Relaxed crystal structures

KPaF6 (Cmme), relaxed in r2SCAN+rVV10:
{"group": "Cmme", "cell": {"a": 7.995, "b": 11.643, "c": 5.618}, "sites": [["Pa", "4a", 0.25, 0, 0], ["K", "4g", 0, 0.25, 0.4537], ["F", "8m", 0, 0.0737, 0.1556], ["F", "16o", 0.3088, 0.1252, 0.255]]}

PaOF3 (Cmcm), relaxed in r2SCAN+rVV10:
{"group": "Cmcm", "cell": {"a": 4.159, "b": 9.697, "c": 7.38}, "sites": [["Pa", "4c", 0, 0.066, 0.25], ["O", "4c", 0.5, 0.0684, 0.25], ["F", "4c", 0, 0.2778, 0.25], ["F", "8f", 0, 0.119, 0.5531]]}

PaO2F (P3m1), relaxed in r2SCAN+rVV10:
{"group": "P3m1", "cell": {"a": 3.966, "c": 4.163}, "sites": [["Pa", "1a", 0, 0, 0], ["O", "1a", 0, 0, 0.4973], ["O", "1b", "1/3", "2/3", 0.0686], ["F", "1c", "2/3", "1/3", 0.8492]]}

PaNF2 (Cmcm), relaxed in r2SCAN+rVV10:
{"group": "Cmcm", "cell": {"a": 3.962, "b": 14.191, "c": 4.467}, "sites": [["Pa", "4c", 0, 0.1194, 0.25], ["N", "4c", 0.5, 0.1001, 0.25], ["F", "4c", 0, 0.2732, 0.25], ["F", "4c", 0, 0.9416, 0.25]]}

KPaOF4 (C2/m), relaxed in r2SCAN+rVV10:
{"group": "C2/m", "cell": {"a": 15.428, "b": 4.157, "c": 10.16, "beta": 134.15}, "sites": [["Pa", "4i", 0.9461, 0, 0.7515], ["O", "4i", 0.9665, 0.5, 0.7784], ["F", "4i", 0.102, 0, 0.0716], ["F", "4i", 0.9053, 0, 0.5004], ["F", "4i", 0.1249, 0, 0.8442], ["F", "4i", 0.2437, 0, 0.413], ["K", "4i", 0.3292, 0, 0.2603]]}

KPaOF4 (P-1), relaxed in r2SCAN:
{"group": "P-1", "cell": {"a": 8.041, "b": 4.181, "c": 7.78, "alpha": 103.81, "beta": 80.22, "gamma": 104}, "sites": [["Pa", "2i", 0.1451, 0.9512, 0.7562], ["O", "2i", 0.1579, 0.4631, 0.7705], ["F", "2i", 0.1311, 0.0513, 0.0662], ["F", "2i", 0.3071, 0.9057, 0.5038], ["F", "2i", 0.4081, 0.1198, 0.8358], ["F", "2i", 0.0634, 0.2365, 0.3988], ["K", "2i", 0.387, 0.3287, 0.2627]]}

PaCl3F2 (C2/m), relaxed in r2SCAN+rVV10:
{"group": "C2/m", "cell": {"a": 11.717, "b": 4.528, "c": 13.013, "beta": 113.16}, "sites": [["Pa", "4i", 0.1376, 0, 0.2441], ["F", "4i", 0.1359, 0.5, 0.2416], ["F", "4i", 0.0143, 0, 0.8991], ["Cl", "4i", 0.3203, 0, 0.4269], ["Cl", "4i", 0.2731, 0, 0.1343], ["Cl", "4i", -0.0014, 0, 0.3492]]}

PaCl4F (I4/m), relaxed in r2SCAN:
{"group": "I4/m", "cell": {"a": 9.023, "c": 4.524}, "sites": [["Pa", "2a", 0, 0, 0], ["F", "2b", 0, 0, 0.5], ["Cl", "8h", 0.2675, 0.0725, 0]]}

PaCl4F (Cc), relaxed in r2SCAN+rVV10:
{"group": "Cc", "cell": {"a": 8.056, "b": 11.522, "c": 7.582, "beta": 103.8}, "sites": [["Pa", "4a", 0, 0.0692, 0.25], ["F", "4a", 0.0022, 0.078, 0.5469], ["Cl", "4a", -0.0258, 0.2835, 0.29], ["Cl", "4a", 0.0128, 0.8508, 0.415], ["Cl", "4a", 0.3172, 0.0698, 0.3385], ["Cl", "4a", 0.6842, 0.0472, 0.1688]]}

PaCl4F (P-1), relaxed in r2SCAN+rVV10:
{"group": "P-1", "cell": {"a": 6.63, "b": 6.597, "c": 7.698, "alpha": 99.93, "beta": 87.01, "gamma": 102.2}, "sites": [["Pa", "2i", 0.8999, 0.048, 0.279], ["F", "2i", 0.8743, 0.0853, 0.5786], ["Cl", "2i", 0.8114, 0.1052, 0.9535], ["Cl", "2i", 0.585, 0.2009, 0.347], ["Cl", "2i", 0.1378, 0.3983, 0.3058], ["Cl", "2i", 0.6837, 0.6872, 0.219]]}
